Relaxed point defects in CdAl4Li2Te8 (C2)

Each is one defect in a periodic cell, named by the atoms that it adds and removes. Nearby atoms may have rearranged, and its site needn't be the most stable one. Unless it was free, the lattice is the bulk crystal's, which may come from another functional.

Li in place of one Cd atom (Al32Cd7Li17Te64, charge -1), relaxed in r2SCAN+rVV10:
120
Lattice="-8.91 -11.7583 8.8624 8.91 -11.7583 -8.8624 8.8866 -11.7583 8.9011" pbc="T T T"
Te 8.978 -13.235 -6.567
Li 6.624 -14.652 -6.484
Te 11.066 -16.294 -4.559
Te 6.622 -10.419 -4.564
Al 4.453 -17.493 -4.425
Te 6.738 -16.291 -4.295
Te 4.387 -19.187 -2.371
Te 8.84 -13.301 -2.357
Te 4.394 -7.421 -2.362
Te 13.302 -19.187 -2.347
Te 8.99 -18.976 -2.274
Te 4.538 -13.105 -2.278
Al 6.583 -14.7 -2.249
Li 0.005 -23.498 -0.003
Cd 8.899 -23.513 0.018
Te 2.314 -22.012 -0.003
Te 6.533 -21.96 0.019
Te 11.263 -21.96 0.019
Te 15.485 -22.016 0.041
Al -0.001 -17.791 0.001
Al 8.897 -17.767 0.02
Cd 4.447 -17.664 0.003
Cd 13.349 -17.663 0.035
Te 2.083 -16.09 0.01
Te 6.808 -16.085 0.009
Te 10.987 -16.085 0.031
Al 4.453 -11.891 0.012
Cd -0.001 -11.769 0
Cd 8.898 -11.777 0.018
Te 2.365 -10.203 0
Te 6.534 -10.198 0.02
Al -0.002 -5.988 0.002
Cd 4.434 -5.878 0.015
Te 2.081 -4.31 0.019
Al -2.132 -20.624 2.215
Al 2.278 -26.411 2.278
Al 11.229 -26.449 2.28
Te 4.365 -24.867 2.294
Te 13.261 -24.858 2.311
Al 6.764 -20.574 2.267
Te -0.109 -18.987 2.294
Te 8.805 -18.976 2.313
Al 2.322 -14.705 2.263
Te 4.357 -13.1 2.305
Al -2.131 -8.815 2.258
Te -0.091 -7.22 2.29
Li 6.559 -26.451 2.403
Te 8.953 -25.062 2.392
Li 2.1 -20.603 2.353
Li 11.014 -20.57 2.407
Te 4.492 -19.187 2.386
Te 13.407 -19.189 2.408
Li -2.336 -14.701 2.383
Li 6.567 -14.694 2.402
Te 0.055 -13.303 2.376
Te 8.953 -13.3 2.395
Li 2.117 -8.81 2.394
Te 4.51 -7.424 2.387
Te 11.051 -28.056 4.316
Te 6.605 -22.175 4.312
Te 2.151 -16.303 4.302
Te 11.055 -16.296 4.333
Te -2.299 -10.42 4.295
Te 6.61 -10.423 4.318
Al -0.011 -23.41 4.393
Al 4.447 -17.489 4.446
Al -0.01 -11.613 4.445
Al 4.435 -29.247 4.454
Al 8.89 -23.371 4.455
Te 6.731 -28.061 4.599
Te 2.271 -22.182 4.584
Te 11.18 -22.178 4.607
Te -2.168 -16.299 4.585
Te 6.727 -16.294 4.598
Te 2.276 -10.417 4.589
Li 2.317 -26.454 6.5
Li 11.219 -26.459 6.519
Te 8.828 -25.061 6.525
Li -2.126 -20.578 6.483
Li 6.767 -20.569 6.508
Te 4.372 -19.183 6.513
Li 2.323 -14.693 6.498
Te -0.072 -13.304 6.508
Li -2.13 -8.811 6.494
Te 8.992 -30.744 6.609
Al 6.561 -26.464 6.639
Te 4.526 -24.86 6.598
Al 2.107 -20.587 6.616
Al 11.013 -20.573 6.645
Te 0.075 -18.979 6.591
Te 8.974 -18.979 6.615
Al -2.349 -14.692 6.62
Al 6.606 -14.654 6.623
Te 8.817 -13.236 6.603
Te -4.381 -13.101 6.591
Te 4.518 -13.111 6.607
Al 2.12 -8.816 6.634
Te 6.802 -27.848 8.892
Al 4.432 -23.649 8.892
Te 2.351 -21.956 8.884
Te 6.52 -21.961 8.902
Al -0.014 -17.767 8.882
Cd 4.45 -17.637 8.884
Te -2.098 -16.083 8.874
Te 2.071 -16.083 8.889
Te 6.802 -16.068 8.883
Al -4.504 -11.856 8.877
Al 4.479 -11.857 8.886
Al -2.134 -20.586 11.149
Al 2.3 -26.459 11.151
Te 4.346 -24.863 11.181
Te -0.102 -18.977 11.173
Li 2.101 -20.576 11.281
Te 4.49 -19.177 11.263
Al 4.43 -29.254 13.324
Al -0.017 -23.408 13.37
Te 2.26 -22.176 13.465
Li 2.256 -26.416 15.385
Li -2.126 -20.603 15.414
Al 2.106 -20.622 15.547
